Relaxed structures from a DFT study of O on B's site beside a vacancy of N in free-standing monolayer h-BN

They can include metastable forms and reference structures, such as a clean host or a free molecule. Learned potentials proposed many of the starting structures, and made any amorphous part.

A slab (B80N80O, charge +2), relaxed in r2SCAN+rVV10:
161
Lattice="22.4948 0 0 -11.2474 19.4811 0 0 0 16" pbc="T T F"
B 9.997 -0.002 7.824
B 12.499 -0.002 7.832
N 4.996 1.435 7.84
N 7.494 1.44 7.826
N 9.996 1.441 7.827
N 12.499 1.441 7.833
N 15.001 1.44 7.84
B 6.265 2.166 7.841
B 8.753 2.163 7.832
B 11.248 2.163 7.835
B 13.742 2.163 7.84
N 8.748 3.605 7.848
N 11.248 3.604 7.846
N 13.747 3.605 7.849
B -3.753 15.151 7.846
N -6.261 16.591 7.844
N -3.758 16.596 7.829
N -1.253 16.598 7.836
N 1.253 16.598 7.848
B -5.006 17.307 7.826
B -2.503 17.315 7.826
B 0 17.317 7.836
B 2.504 17.315 7.847
N -7.535 18.748 7.838
N -5.019 18.757 7.817
N -2.508 18.76 7.819
N 0 18.76 7.829
N 2.509 18.76 7.837
N 5.02 18.757 7.845
B -6.262 19.462 7.827
B -3.754 19.476 7.818
B 3.755 19.476 7.839
B 6.262 19.462 7.85
N 2.489 1.409 7.896
N 17.5 1.435 7.854
N 20.007 1.409 7.9
B 3.806 2.175 7.875
B 16.23 2.165 7.851
B 18.69 2.175 7.88
B 1.578 2.364 7.936
B 20.918 2.364 7.933
N 3.752 3.611 7.901
N 6.25 3.606 7.861
N 16.246 3.606 7.861
N 18.743 3.611 7.896
B 5.027 4.345 7.888
B 7.511 4.332 7.864
B 10.002 4.328 7.856
B 12.494 4.328 7.855
B 14.985 4.332 7.859
B 17.468 4.345 7.88
B 2.557 4.392 7.938
B 19.939 4.392 7.927
N -2.505 5.796 7.927
N 2.506 5.796 7.94
N 5.004 5.776 7.905
N 7.501 5.77 7.884
N 9.999 5.768 7.875
N 12.497 5.768 7.87
N 14.995 5.77 7.871
N 17.492 5.776 7.888
B -1.261 6.535 7.938
B 1.261 6.535 7.947
B 3.775 6.522 7.924
B 6.264 6.502 7.901
B 8.755 6.493 7.889
B 11.248 6.491 7.882
B 13.74 6.493 7.877
B 16.231 6.502 7.881
B 18.721 6.522 7.905
N -3.755 7.948 7.902
N 3.756 7.948 7.927
N 6.253 7.937 7.914
N 8.75 7.932 7.909
N 11.248 7.93 7.902
N 13.746 7.932 7.891
N 16.243 7.937 7.887
N -1.252 7.953 7.928
N 1.253 7.953 7.938
B -2.51 8.679 7.91
B 0 8.683 7.928
B 2.511 8.68 7.93
B 5.013 8.67 7.922
B 7.507 8.658 7.918
B 10.001 8.652 7.916
B 12.495 8.652 7.906
B 14.989 8.658 7.892
B 17.483 8.67 7.892
N -5.003 10.105 7.89
N -2.503 10.11 7.899
N 0 10.111 7.915
N 2.503 10.11 7.923
N 5.004 10.105 7.925
N 7.501 10.097 7.93
N 9.999 10.092 7.936
N 12.497 10.092 7.924
N 14.995 10.097 7.9
B -3.756 10.832 7.888
B -1.253 10.836 7.9
B 1.253 10.836 7.913
B 3.757 10.832 7.92
B 6.256 10.824 7.929
B 8.751 10.813 7.94
B 11.248 10.809 7.942
B 13.745 10.813 7.917
B 16.24 10.824 7.893
N -6.252 12.265 7.89
N -3.753 12.27 7.877
N -1.251 12.272 7.884
N 1.252 12.272 7.898
N 3.753 12.27 7.911
N 6.253 12.265 7.928
N 13.747 12.255 7.928
B -5.004 12.987 7.875
B -2.503 12.993 7.871
B 0 12.995 7.882
B 2.504 12.993 7.896
B 5.005 12.987 7.913
B 7.503 12.978 7.94
B 14.993 12.978 7.906
N -7.504 14.425 7.897
N -5.005 14.431 7.859
N -2.503 14.434 7.854
N 0 14.435 7.865
N 2.504 14.434 7.879
N 5.006 14.431 7.898
N 7.505 14.425 7.933
B -6.254 15.142 7.865
B 6.255 15.142 7.904
B 13.741 15.13 7.927
B -1.251 15.155 7.851
B 1.252 15.155 7.864
B 3.754 15.151 7.879
N -8.762 16.587 7.904
N 3.759 16.596 7.86
N 6.262 16.591 7.88
N 8.763 16.587 7.93
B -7.508 17.293 7.858
B 5.007 17.307 7.86
B 7.509 17.293 7.888
N -10.029 18.713 7.907
N 7.536 18.748 7.863
N 10.03 18.713 7.919
B -8.788 19.427 7.877
B 8.789 19.427 7.892
N -1.233 3.654 7.958
N 1.234 3.654 7.968
B 0 4.405 7.963
N 0 5.801 7.954
N 8.749 12.255 7.953
N 11.248 12.251 7.964
B 9.998 12.963 7.97
B 12.498 12.963 7.957
N 9.998 14.409 7.989
N 12.498 14.409 7.974
B 8.755 15.13 7.953
B 11.248 15.104 8.009
N 11.249 16.551 8.042
B 10.024 17.261 7.978
B 12.473 17.261 7.964
O 11.249 19.465 8.183

A slab (B80N80O), relaxed in r2SCAN+rVV10:
161
Lattice="22.4948 0 0 -11.2474 19.4811 0 0 0 16" pbc="T T F"
N -1.211 3.66 7.54
N 1.212 3.66 7.541
B 0.001 4.42 7.516
N -2.485 5.799 7.536
N 0.001 5.841 7.498
N 2.486 5.799 7.538
B -1.252 6.542 7.515
B 1.253 6.542 7.516
N -1.251 7.978 7.525
N 1.252 7.978 7.526
B 0.001 8.696 7.531
B 4.905 0.003 7.646
B 7.446 0.002 7.609
B 9.981 0.002 7.595
B 12.514 0.002 7.599
B 15.049 0.002 7.617
N 4.885 1.445 7.64
N 7.44 1.443 7.612
N 9.98 1.442 7.602
N 12.516 1.442 7.605
N 15.056 1.443 7.621
N 17.611 1.445 7.646
B -0.988 2.237 7.615
B 0.989 2.237 7.614
B 3.601 2.16 7.641
B 6.168 2.154 7.623
B 8.712 2.154 7.61
B 11.248 2.154 7.608
B 13.784 2.154 7.616
B 16.328 2.154 7.63
B 18.895 2.16 7.644
N 3.688 3.603 7.6
N 6.203 3.596 7.62
N 8.724 3.595 7.62
N 11.248 3.594 7.621
N 13.772 3.595 7.626
N 16.293 3.596 7.625
N 18.808 3.603 7.602
B 4.954 4.318 7.605
B 7.467 4.311 7.623
B 9.987 4.309 7.629
B 12.509 4.309 7.631
B 15.028 4.311 7.628
B 17.542 4.318 7.607
B -2.466 4.354 7.558
B 2.467 4.354 7.558
N 4.975 5.765 7.596
N 7.48 5.755 7.632
N 9.991 5.751 7.647
N 12.505 5.751 7.648
N 15.016 5.755 7.633
N 17.521 5.765 7.596
B -3.737 6.507 7.567
B 3.738 6.507 7.569
B 6.231 6.481 7.619
B 8.737 6.471 7.649
B 16.265 6.481 7.619
N 6.239 7.926 7.629
N 16.257 7.926 7.627
N -3.744 7.951 7.572
N 3.745 7.951 7.574
B -4.995 8.662 7.607
B -2.502 8.687 7.555
B 2.503 8.687 7.557
B 4.996 8.662 7.609
N -4.997 10.105 7.621
N -2.501 10.128 7.573
N 0.001 10.135 7.552
N 2.503 10.128 7.574
N 4.998 10.105 7.623
B -3.753 10.84 7.602
B 3.754 10.84 7.604
B -1.252 10.852 7.568
B 1.253 10.852 7.568
N -3.755 12.283 7.613
N -1.252 12.294 7.581
N 1.253 12.294 7.581
N 3.756 12.283 7.615
B -5.008 12.997 7.643
B -2.506 13.01 7.598
B 0.001 13.014 7.582
B 2.507 13.01 7.599
B 5.009 12.997 7.647
N -5.015 14.442 7.644
N 5.016 14.442 7.649
N -2.51 14.453 7.599
N 0.001 14.456 7.587
N 2.511 14.453 7.602
B -3.766 15.169 7.617
B -1.256 15.173 7.59
B 1.257 15.173 7.592
B 3.768 15.169 7.622
N -3.778 16.613 7.611
N -1.259 16.615 7.589
N 1.261 16.615 7.592
N 3.779 16.613 7.617
B -5.04 17.328 7.632
B -2.521 17.33 7.597
B 0.001 17.331 7.589
B 2.522 17.33 7.602
B 5.041 17.328 7.64
N -5.067 18.772 7.623
N -2.532 18.772 7.597
N 0.001 18.772 7.591
N 2.533 18.772 7.603
N 5.068 18.772 7.631
B 17.591 0.003 7.652
N 2.275 1.462 7.686
N 20.221 1.462 7.689
B 11.248 6.468 7.66
B 13.759 6.471 7.65
N 8.741 7.914 7.67
N 11.248 7.91 7.685
N 13.755 7.914 7.669
B 7.492 8.64 7.661
B 9.995 8.63 7.695
B 12.501 8.63 7.693
B 15.004 8.64 7.658
N 7.494 10.084 7.682
N 9.996 10.072 7.728
N 12.5 10.072 7.726
N 15.001 10.084 7.678
B 6.25 10.817 7.662
B 8.746 10.796 7.723
B 13.75 10.796 7.72
B 16.246 10.817 7.658
N -6.251 12.261 7.672
N 6.252 12.261 7.677
B 7.503 12.971 7.728
B 14.993 12.971 7.725
N -7.506 14.414 7.74
N 7.508 14.414 7.744
B -6.27 15.157 7.685
B 6.271 15.157 7.69
N -6.289 16.605 7.675
N 6.29 16.605 7.68
B -7.55 17.32 7.73
B 7.551 17.32 7.733
N -7.608 18.77 7.694
N 7.609 18.77 7.698
B 2.355 0.014 7.775
B 20.142 0.014 7.778
B 11.248 10.788 7.756
N 8.747 12.237 7.759
N 11.248 12.227 7.815
N 13.749 12.237 7.756
B 9.998 12.946 7.826
B 12.499 12.946 7.825
B 8.758 15.117 7.827
B 13.738 15.117 7.825
N -8.769 16.559 7.826
N 8.771 16.559 7.827
N 9.997 14.382 7.9
N 12.499 14.382 7.9
B 11.248 15.085 7.985
B 10.022 17.235 7.995
B 12.474 17.235 7.995
N -10.052 18.661 7.976
N 10.054 18.661 7.976
N 11.248 16.511 8.12
O 11.248 19.254 8.502

A slab (B80N80O, charge +1, net moment 1 μB), relaxed in r2SCAN+rVV10:
161
Lattice="22.4948 0 0 -11.2474 19.4811 0 0 0 16" pbc="T T F"
B 7.472 0 7.724
B 9.99 0.001 7.72
B 12.506 0.001 7.723
B 15.024 0 7.731
N 7.469 1.443 7.734
N 9.989 1.443 7.728
N 12.507 1.443 7.727
N 15.028 1.443 7.732
N 17.554 1.442 7.75
B 6.219 2.161 7.748
B 8.734 2.16 7.736
B 11.248 2.159 7.731
B 13.762 2.16 7.732
B 16.278 2.161 7.742
N 8.737 3.6 7.748
N 11.248 3.6 7.742
N 13.759 3.6 7.74
N 16.269 3.602 7.748
B 12.501 4.319 7.746
B 15.007 4.322 7.748
N -3.753 12.276 7.749
N -1.251 12.282 7.742
N 1.252 12.282 7.749
B -2.504 13.001 7.738
B 0 13.004 7.74
N -5.009 14.437 7.747
N -2.506 14.443 7.727
N 0 14.445 7.731
N 2.507 14.443 7.746
B -3.759 15.16 7.73
B -1.253 15.164 7.724
B 1.254 15.164 7.734
N -3.767 16.605 7.72
N -1.256 16.607 7.717
N 1.257 16.607 7.726
N 3.768 16.605 7.744
B -5.021 17.319 7.73
B -2.511 17.323 7.716
B 0 17.324 7.719
B 2.512 17.323 7.731
N -5.041 18.766 7.726
N -2.519 18.766 7.717
N 0.001 18.766 7.718
N 2.52 18.766 7.726
N 5.042 18.766 7.739
B -6.298 19.476 7.742
B 6.299 19.476 7.75
N 2.39 1.441 7.799
N 4.942 1.443 7.753
N 20.106 1.441 7.795
B 3.707 2.169 7.774
B 18.79 2.169 7.767
B -1.265 2.27 7.789
B 1.266 2.27 7.794
N 3.721 3.608 7.775
N 6.227 3.602 7.757
N 18.776 3.607 7.765
N -1.228 3.656 7.785
N 1.229 3.656 7.793
B 4.99 4.331 7.765
B 7.49 4.323 7.756
B 9.995 4.319 7.751
B 17.506 4.331 7.758
B -2.508 4.37 7.775
B 0.001 4.406 7.786
B 2.509 4.37 7.783
N -2.496 5.795 7.771
N 0.001 5.816 7.779
N 2.497 5.796 7.777
N 4.99 5.771 7.763
N 7.491 5.763 7.763
N 9.995 5.76 7.763
N 12.501 5.76 7.759
N 15.005 5.763 7.759
N 17.506 5.771 7.764
B -3.754 6.513 7.767
B -1.256 6.535 7.773
B 1.257 6.535 7.776
B 3.755 6.513 7.767
B 6.248 6.491 7.763
B 8.746 6.483 7.769
B 11.248 6.48 7.769
B 13.75 6.483 7.765
B 16.248 6.491 7.766
N -3.749 7.948 7.766
N 3.75 7.948 7.761
N 6.246 7.932 7.765
N 8.746 7.924 7.783
N 11.248 7.921 7.787
N 13.75 7.923 7.779
N 16.25 7.932 7.774
N -1.251 7.963 7.767
N 1.252 7.963 7.769
B 7.499 8.649 7.78
B 9.998 8.642 7.797
B 12.498 8.642 7.793
B 14.997 8.649 7.78
B -5.003 8.665 7.77
B -2.505 8.681 7.763
B 0.001 8.687 7.765
B 2.506 8.681 7.764
B 5.004 8.665 7.763
N -5 10.105 7.769
N -2.501 10.117 7.756
N 0.001 10.122 7.757
N 2.503 10.118 7.761
N 5.001 10.105 7.766
N 7.497 10.091 7.794
N 9.997 10.083 7.822
N 12.499 10.083 7.816
N 14.999 10.091 7.79
B -3.754 10.835 7.758
B -1.252 10.843 7.752
B 1.253 10.843 7.756
B 3.755 10.835 7.763
B 6.252 10.82 7.784
B 8.748 10.805 7.822
B 11.248 10.799 7.838
B 13.747 10.805 7.812
B 16.244 10.82 7.78
N 8.747 12.247 7.848
N 13.748 12.247 7.831
N -6.251 12.263 7.78
N 3.754 12.276 7.764
N 6.252 12.263 7.795
B -5.005 12.992 7.758
B 2.505 13.001 7.753
B 5.006 12.992 7.778
B 7.502 12.974 7.828
B 14.994 12.974 7.807
N -7.505 14.42 7.807
N 5.01 14.437 7.776
N 7.505 14.42 7.836
B 6.261 15.15 7.798
B -6.261 15.15 7.768
B 3.76 15.16 7.754
N -8.764 16.574 7.845
N -6.273 16.599 7.753
N 6.274 16.599 7.782
B -7.526 17.307 7.783
B 5.022 17.319 7.753
B 7.527 17.307 7.807
N -7.567 18.761 7.762
N 7.568 18.761 7.776
B -8.83 19.465 7.815
B 8.831 19.464 7.821
N 11.248 12.24 7.876
B 9.997 12.955 7.887
B 12.498 12.955 7.875
N 9.997 14.397 7.931
N 12.499 14.397 7.916
B 8.755 15.124 7.882
B 13.74 15.124 7.858
N 8.765 16.574 7.868
B 12.474 17.249 7.946
N -10.038 18.688 7.895
N 10.039 18.687 7.904
B 11.248 15.095 7.975
N 11.249 16.533 8.048
B 10.023 17.249 7.957
O 11.249 19.376 8.284

A slab (B80N80O, charge +1, net moment 1 μB), relaxed in r2SCAN+rVV10:
161
Lattice="22.4948 0 0 -11.2474 19.4811 0 0 0 16" pbc="T T F"
B 0.001 4.428 7.723
N -2.486 5.8 7.721
N 0.001 5.842 7.691
N 2.488 5.8 7.721
B -3.74 6.51 7.73
B -1.253 6.546 7.697
B 1.255 6.546 7.697
B 3.741 6.51 7.73
N 6.24 7.926 7.735
N 8.742 7.914 7.743
N 11.248 7.91 7.745
N 13.754 7.914 7.742
N 16.256 7.926 7.734
N -3.744 7.951 7.715
N -1.251 7.978 7.693
N 1.252 7.978 7.693
N 3.745 7.951 7.716
B 7.493 8.638 7.735
B 9.995 8.627 7.739
B 12.501 8.627 7.738
B 15.003 8.638 7.734
B -4.996 8.662 7.724
B -2.503 8.689 7.708
B 0.001 8.698 7.697
B 2.504 8.689 7.709
B 4.997 8.662 7.726
N -4.997 10.105 7.729
N -2.501 10.128 7.723
N 0.001 10.136 7.718
N 2.502 10.128 7.724
N 4.998 10.105 7.731
N 7.494 10.082 7.733
N 9.996 10.071 7.734
N 12.5 10.071 7.733
N 15.002 10.082 7.731
B -3.753 10.84 7.738
B 3.754 10.84 7.74
B 6.249 10.814 7.741
B 8.745 10.79 7.739
B 11.248 10.781 7.74
B 13.751 10.79 7.737
B 16.247 10.814 7.738
B -1.251 10.853 7.735
B 1.253 10.853 7.736
B -0.999 2.255 7.82
B 1 2.255 7.819
N 3.692 3.605 7.802
N 6.206 3.599 7.831
N 8.726 3.597 7.843
N 11.248 3.596 7.846
N 13.77 3.597 7.843
N 16.29 3.599 7.831
N 18.804 3.605 7.803
N -1.213 3.664 7.754
N 1.214 3.664 7.754
B 4.961 4.324 7.796
B 7.473 4.315 7.818
B 9.989 4.312 7.826
B 12.507 4.312 7.826
B 15.024 4.315 7.818
B 17.535 4.324 7.797
B -2.473 4.362 7.758
B 2.474 4.362 7.758
N 4.977 5.766 7.759
N 7.481 5.756 7.781
N 9.992 5.752 7.789
N 12.504 5.752 7.789
N 15.015 5.756 7.78
N 17.519 5.766 7.759
B 6.234 6.483 7.757
B 8.739 6.472 7.77
B 11.248 6.468 7.773
B 13.757 6.472 7.769
B 16.262 6.483 7.757
N 8.745 12.235 7.759
N 11.248 12.226 7.762
N 13.751 12.235 7.756
N -6.249 12.26 7.761
N -3.754 12.284 7.767
N -1.252 12.294 7.77
N 1.253 12.294 7.771
N 3.755 12.284 7.77
N 6.25 12.26 7.764
B 9.995 12.934 7.781
B 12.501 12.934 7.78
B -5.005 12.995 7.781
B -2.505 13.01 7.788
B 0.001 13.014 7.79
B 2.506 13.01 7.79
B 5.006 12.995 7.785
B 7.5 12.964 7.778
B 14.996 12.964 7.775
N -7.504 14.412 7.813
N -5.014 14.443 7.818
N 5.015 14.443 7.822
N 7.505 14.412 7.816
N 9.996 14.378 7.834
N 12.5 14.378 7.832
N -2.509 14.454 7.827
N 0.001 14.457 7.83
N 2.511 14.454 7.829
B 8.752 15.106 7.846
B 13.744 15.106 7.843
B -6.264 15.153 7.836
B -3.763 15.169 7.841
B -1.255 15.174 7.847
B 1.256 15.174 7.848
B 3.764 15.169 7.844
B 6.265 15.153 7.839
B 4.923 0.01 7.903
B 7.455 0.007 7.896
B 9.984 0.006 7.898
B 12.512 0.006 7.898
B 15.041 0.007 7.898
B 17.573 0.01 7.905
N 4.89 1.448 7.884
N 7.444 1.446 7.885
N 9.981 1.445 7.887
N 12.515 1.445 7.888
N 15.052 1.446 7.887
N 17.606 1.448 7.885
N 2.281 1.46 7.891
N 20.215 1.46 7.891
B 3.618 2.17 7.856
B 6.18 2.161 7.868
B 8.718 2.158 7.873
B 11.248 2.157 7.876
B 13.779 2.158 7.874
B 16.316 2.161 7.869
B 18.878 2.17 7.857
B 11.248 15.058 7.881
N -8.766 16.558 7.889
N -6.287 16.606 7.876
N -3.776 16.615 7.875
N -1.259 16.617 7.878
N 1.26 16.617 7.879
N 3.778 16.615 7.878
N 6.288 16.606 7.88
N 8.767 16.558 7.892
B -7.537 17.316 7.903
B -5.031 17.33 7.886
B -2.517 17.332 7.886
B 0.001 17.333 7.888
B 2.518 17.332 7.888
B 5.032 17.33 7.889
B 7.538 17.316 7.906
N -7.603 18.773 7.931
N -5.062 18.774 7.899
N -2.529 18.774 7.899
N 0.001 18.774 7.9
N 2.531 18.774 7.9
N 5.064 18.774 7.902
N 7.604 18.773 7.933
B 2.394 0.031 7.969
B 20.102 0.031 7.97
N 11.248 16.5 7.976
B 10.022 17.203 7.972
B 12.475 17.203 7.97
N -10.058 18.648 8.061
N 10.059 18.648 8.062
O 11.248 19.305 8.309

A slab (B80N80O, charge +2), relaxed in HSE06:
161
Lattice="22.4557 0 0 -11.2278 19.4472 0 0 0 16" pbc="T T F"
N 12.477 1.437 7.83
N 14.975 1.437 7.837
B 11.228 2.157 7.846
B 13.718 2.158 7.835
N 11.228 3.596 7.846
N 13.723 3.597 7.846
B 12.472 4.319 7.845
N 2.499 14.408 7.838
N 4.997 14.404 7.83
B 1.249 15.127 7.847
B 3.747 15.123 7.823
B 6.244 15.114 7.839
N 1.251 16.568 7.831
N 3.752 16.566 7.811
N 6.251 16.561 7.833
B 2.499 17.283 7.816
B 4.998 17.276 7.819
N 0 18.726 7.844
N 2.505 18.726 7.815
N 5.012 18.723 7.826
B 1.249 19.444 7.827
B 3.749 19.441 7.823
N 7.482 1.436 7.923
N 9.979 1.437 7.866
N 17.468 1.431 7.89
B 8.738 2.158 7.893
B 16.202 2.16 7.873
N 8.733 3.597 7.889
N 16.218 3.598 7.897
B 7.498 4.323 7.917
B 9.984 4.319 7.863
B 14.959 4.323 7.876
N 7.488 5.758 7.908
N 9.981 5.756 7.859
N 12.475 5.756 7.851
N 14.969 5.759 7.891
B 6.253 6.489 7.932
B 8.74 6.48 7.877
B 11.228 6.478 7.853
B 13.717 6.48 7.873
B 16.203 6.489 7.932
N 6.242 7.922 7.912
N 8.734 7.916 7.869
N 11.228 7.915 7.857
N 13.722 7.916 7.884
N 16.214 7.922 7.942
B 7.493 8.641 7.882
B 9.983 8.635 7.862
B 12.473 8.635 7.874
B 14.963 8.641 7.917
B 5.004 8.654 7.926
N 2.499 10.092 7.938
N 4.995 10.086 7.897
N 7.487 10.077 7.872
N 9.981 10.073 7.869
N 12.475 10.073 7.889
N 14.969 10.078 7.929
B 1.251 10.817 7.938
B 3.75 10.812 7.899
B 6.245 10.803 7.875
B 8.736 10.792 7.872
B 11.228 10.788 7.887
B 13.72 10.792 7.917
N 1.249 12.25 7.9
N 3.746 12.247 7.867
N 6.242 12.242 7.861
N 8.733 12.231 7.88
N 11.228 12.227 7.91
N 13.723 12.231 7.937
N -1.249 12.25 7.941
B 9.98 12.938 7.905
B 12.476 12.938 7.939
B -2.499 12.97 7.945
B 0 12.971 7.906
B 2.499 12.969 7.867
B 4.995 12.963 7.851
B 7.49 12.954 7.868
N -2.499 14.408 7.927
N 0 14.409 7.879
N 7.492 14.398 7.864
N 9.979 14.381 7.931
B -3.747 15.123 7.94
B -1.249 15.127 7.895
B 8.739 15.102 7.898
N -3.751 16.566 7.932
N -1.251 16.568 7.88
N 8.747 16.557 7.903
B -4.997 17.276 7.948
B -2.499 17.283 7.903
B 0 17.285 7.85
B 7.496 17.261 7.867
N -5.011 18.723 7.946
N -2.504 18.726 7.898
N 7.525 18.714 7.878
B -3.748 19.441 7.923
B -1.249 19.444 7.869
B 6.253 19.426 7.861
B 8.778 19.387 7.94
N 2.488 1.402 8.037
N 4.989 1.431 7.978
N 19.968 1.402 7.988
B 3.801 2.168 8.015
B 6.255 2.16 7.953
B 18.656 2.168 7.953
N 3.746 3.604 8.03
N 6.239 3.598 7.955
N 18.71 3.603 7.989
B 5.019 4.336 7.988
B 17.438 4.335 7.95
B 19.903 4.385 8.046
N -2.503 5.787 8.049
N 4.996 5.765 7.978
N 17.461 5.765 7.967
B 3.769 6.511 8.001
B 18.687 6.51 8.007
N -3.75 7.934 8.003
N -1.251 7.939 8.037
N 1.251 7.939 8.023
N 3.75 7.934 7.97
B -2.506 8.664 8.012
B 0 8.668 8.015
B 2.507 8.664 7.978
B 17.452 8.654 7.972
N -4.995 10.087 7.971
N -2.499 10.092 7.991
N 0 10.093 7.977
B -3.75 10.812 7.977
B -1.251 10.817 7.971
B 16.211 10.804 7.954
N -6.242 12.242 7.96
N -3.746 12.248 7.965
B -4.995 12.963 7.963
B 14.966 12.954 7.956
N -7.492 14.398 7.969
N -4.996 14.404 7.959
N 12.476 14.381 7.971
B -6.243 15.114 7.965
B 11.227 15.074 7.981
B 13.717 15.102 7.977
N 11.227 16.516 8.031
N -8.747 16.556 7.986
N -6.25 16.561 7.964
B 10.006 17.229 7.974
B 12.449 17.229 8.017
B -7.496 17.261 7.974
N -10.022 18.679 8.005
N -7.524 18.713 7.976
N 10.021 18.679 7.965
B -8.778 19.387 8.004
B -6.252 19.426 7.966
B 1.596 2.371 8.079
B 20.859 2.37 8.052
N -1.234 3.651 8.095
N 1.234 3.652 8.105
B 0 4.399 8.101
B 2.553 4.386 8.065
N 0 5.792 8.085
N 2.503 5.788 8.051
B -1.26 6.525 8.061
B 1.26 6.525 8.057
O 11.225 19.425 8.189

A slab (B80N80O, charge +1, net moment 1 μB), relaxed in HSE06:
161
Lattice="22.4557 0 0 -11.2278 19.4472 0 0 0 16" pbc="T T F"
B 13.739 2.154 7.745
B 16.25 2.155 7.746
N 11.228 3.592 7.743
N 13.735 3.593 7.732
N 16.241 3.594 7.727
N 18.743 3.599 7.737
B 12.479 4.31 7.736
B 14.98 4.313 7.724
B 17.476 4.322 7.723
B -2.504 4.362 7.737
N 12.479 5.749 7.736
N -2.492 5.785 7.721
N 0 5.806 7.74
N 14.979 5.751 7.717
N 17.476 5.759 7.71
B -3.748 6.501 7.713
B -1.254 6.523 7.728
B 13.725 6.47 7.73
B 16.22 6.479 7.713
N -3.743 7.934 7.713
N -1.249 7.949 7.729
N 13.726 7.909 7.742
N 16.221 7.917 7.717
B -4.995 8.65 7.719
B 14.97 8.633 7.738
B -2.501 8.666 7.725
B 0 8.672 7.747
N -4.992 10.087 7.734
N -2.498 10.1 7.737
B -3.748 10.816 7.742
B 7.457 -0.001 7.765
B 9.971 0 7.766
B 12.485 0 7.77
B 14.999 -0.001 7.774
N 2.383 1.437 7.808
N 4.931 1.439 7.771
N 7.454 1.439 7.76
N 9.971 1.439 7.757
N 12.485 1.439 7.754
N 15.002 1.439 7.753
N 17.525 1.438 7.763
N 20.073 1.437 7.802
B 3.697 2.163 7.781
B 6.206 2.156 7.764
B 8.717 2.154 7.756
B 11.228 2.154 7.751
B 18.759 2.162 7.764
B -1.265 2.268 7.782
B 1.265 2.268 7.79
N 3.713 3.6 7.772
N 6.215 3.594 7.763
N 8.721 3.593 7.754
N -1.226 3.651 7.755
N 1.226 3.651 7.772
B 4.98 4.322 7.768
B 7.475 4.314 7.761
B 9.977 4.31 7.75
B 0 4.399 7.754
B 2.505 4.362 7.77
N 9.977 5.749 7.756
N 2.492 5.785 7.763
N 4.98 5.759 7.77
N 7.477 5.752 7.768
B 1.254 6.523 7.752
B 3.748 6.501 7.77
B 6.236 6.479 7.776
B 8.73 6.47 7.771
B 11.228 6.467 7.754
N 1.249 7.949 7.755
N 3.743 7.934 7.779
N 6.234 7.917 7.792
N 8.73 7.908 7.79
N 11.228 7.906 7.773
B 4.994 8.649 7.796
B 7.485 8.633 7.805
B 9.98 8.625 7.798
B 12.476 8.625 7.771
B 2.501 8.666 7.775
N 0 10.104 7.759
N 2.498 10.1 7.789
N 4.991 10.087 7.816
N 7.484 10.072 7.833
N 9.979 10.064 7.833
N 12.476 10.064 7.804
N 14.972 10.072 7.759
B -1.25 10.824 7.755
B 1.25 10.824 7.782
B 3.748 10.816 7.812
B 6.241 10.8 7.837
B 11.228 10.779 7.844
B 13.723 10.785 7.798
B 16.214 10.801 7.756
N -6.241 12.241 7.777
N 13.724 12.224 7.834
N -3.747 12.254 7.758
N -1.25 12.261 7.769
N 1.249 12.26 7.796
N 3.747 12.254 7.827
B -4.997 12.969 7.772
B -2.5 12.978 7.767
B 0 12.981 7.787
B 2.5 12.978 7.815
B 4.997 12.969 7.848
B 14.967 12.951 7.816
N -7.492 14.394 7.834
N -5.001 14.411 7.781
N -2.502 14.418 7.776
N 0 14.42 7.794
N 2.502 14.418 7.819
B -6.251 15.123 7.803
B -3.753 15.133 7.777
B -1.252 15.137 7.784
B 1.251 15.137 7.805
B 3.753 15.133 7.83
N -6.264 16.569 7.797
N -3.761 16.576 7.776
N -1.254 16.578 7.783
N 1.254 16.578 7.799
N 3.761 16.576 7.817
N 6.264 16.569 7.848
B -7.515 17.277 7.823
B -5.014 17.288 7.778
B -2.508 17.293 7.775
B 0 17.293 7.786
B 2.508 17.292 7.799
B 5.014 17.288 7.817
N -7.558 18.727 7.796
N -5.034 18.732 7.768
N -2.516 18.733 7.769
N 0 18.733 7.775
N 2.516 18.733 7.781
N 5.035 18.732 7.789
N 7.558 18.727 7.818
B -8.821 19.427 7.84
B -6.29 19.441 7.774
B 6.291 19.44 7.786
B 8.733 10.784 7.853
N 6.24 12.24 7.86
N 8.732 12.224 7.89
N 11.228 12.217 7.895
B 9.98 12.931 7.921
B 12.477 12.931 7.893
B 7.489 12.951 7.886
N 5.001 14.411 7.851
N 7.492 14.394 7.899
N 12.477 14.37 7.944
B 6.25 15.123 7.867
B 8.74 15.097 7.934
B 13.716 15.097 7.89
N -8.75 16.545 7.884
N 8.75 16.545 7.921
B 7.515 17.276 7.861
N -10.032 18.656 7.929
N 10.032 18.656 7.942
B 8.822 19.426 7.85
N 9.98 14.37 7.971
B 11.229 15.067 8.008
B 10.006 17.219 7.998
B 12.451 17.219 7.98
N 11.229 16.502 8.08
O 11.23 19.338 8.29
